Relaxed crystal structures

RbPbIBr2 (P4/mbm), relaxed in r2SCAN+rVV10:
{"group": "P4/mbm", "cell": {"a": 7.983, "c": 6.324}, "sites": [["Rb", "2c", 0, 0.5, 0.5], ["Pb", "2a", 0, 0, 0], ["I", "2b", 0, 0, 0.5], ["Br", "4g", 0.1663, 0.6663, 0]]}

RbTl3Br4 (Im-3m), relaxed in r2SCAN+rVV10:
{"group": "Im-3m", "cell": {"a": 7.948}, "sites": [["Rb", "2a", 0, 0, 0], ["Tl", "6b", 0, 0.5, 0.5], ["Br", "8c", 0.25, 0.25, 0.25]]}

RbTlBr2 (P4/mmm), relaxed in r2SCAN+rVV10:
{"group": "P4/mmm", "cell": {"a": 5.658, "c": 4.007}, "sites": [["Rb", "1a", 0, 0, 0], ["Tl", "1c", 0.5, 0.5, 0], ["Br", "2e", 0, 0.5, 0.5]]}

RbInBr2 (P4/mmm), relaxed in r2SCAN+rVV10:
{"group": "P4/mmm", "cell": {"a": 4.733, "c": 6.676}, "sites": [["In", "1a", 0, 0, 0], ["Rb", "1d", 0.5, 0.5, 0.5], ["Br", "1c", 0.5, 0.5, 0], ["Br", "1b", 0, 0, 0.5]]}

RbInBr2 (Amm2), relaxed in r2SCAN+rVV10:
{"group": "Amm2", "cell": {"a": 5.028, "b": 4.368, "c": 12.642}, "sites": [["Rb", "2a", 0, 0, 0], ["In", "2b", 0.5, 0, 0.2247], ["Br", "2a", 0, 0, 0.7285], ["Br", "2b", 0.5, 0, 0.4488]]}

RbInBr2 (P4/nmm), relaxed in r2SCAN+rVV10:
{"group": "P4/nmm", "origin": 2, "cell": {"a": 6.553, "c": 6.832}, "sites": [["Rb", "2a", 0.75, 0.25, 0], ["In", "2c", 0.25, 0.25, 0.4526], ["Br", "2b", 0.75, 0.25, 0.5], ["Br", "2c", 0.25, 0.25, 0.8788]]}

RbCdBr3 (I4/mcm), relaxed in r2SCAN+rVV10:
{"group": "I4/mcm", "cell": {"a": 7.519, "c": 11.246}, "sites": [["Rb", "4b", 0, 0.5, 0.25], ["Cd", "4c", 0, 0, 0], ["Br", "4a", 0, 0, 0.25], ["Br", "8h", 0.19, 0.69, 0]]}

RbTl3IBr3 (Pm-3m), relaxed in r2SCAN+rVV10:
{"group": "Pm-3m", "cell": {"a": 6.757}, "sites": [["Rb", "1a", 0, 0, 0], ["Tl", "3c", 0, 0.5, 0.5], ["Br", "3d", 0.5, 0, 0], ["I", "1b", 0.5, 0.5, 0.5]]}

RbTl3Br4 (Pm-3m), relaxed in r2SCAN:
{"group": "Pm-3m", "cell": {"a": 6.735}, "sites": [["Rb", "1a", 0, 0, 0], ["Tl", "3c", 0, 0.5, 0.5], ["Br", "3d", 0.5, 0, 0], ["Br", "1b", 0.5, 0.5, 0.5]]}

RbTl3Br3Cl (Pm-3m), relaxed in r2SCAN:
{"group": "Pm-3m", "cell": {"a": 6.68}, "sites": [["Rb", "1a", 0, 0, 0], ["Tl", "3c", 0, 0.5, 0.5], ["Br", "3d", 0.5, 0, 0], ["Cl", "1b", 0.5, 0.5, 0.5]]}

RbTl3Br4 (Pm-3m), relaxed in r2SCAN+rVV10:
{"group": "Pm-3m", "cell": {"a": 6.653}, "sites": [["Rb", "1a", 0, 0, 0], ["Tl", "3c", 0, 0.5, 0.5], ["Br", "3d", 0.5, 0, 0], ["Br", "1b", 0.5, 0.5, 0.5]]}
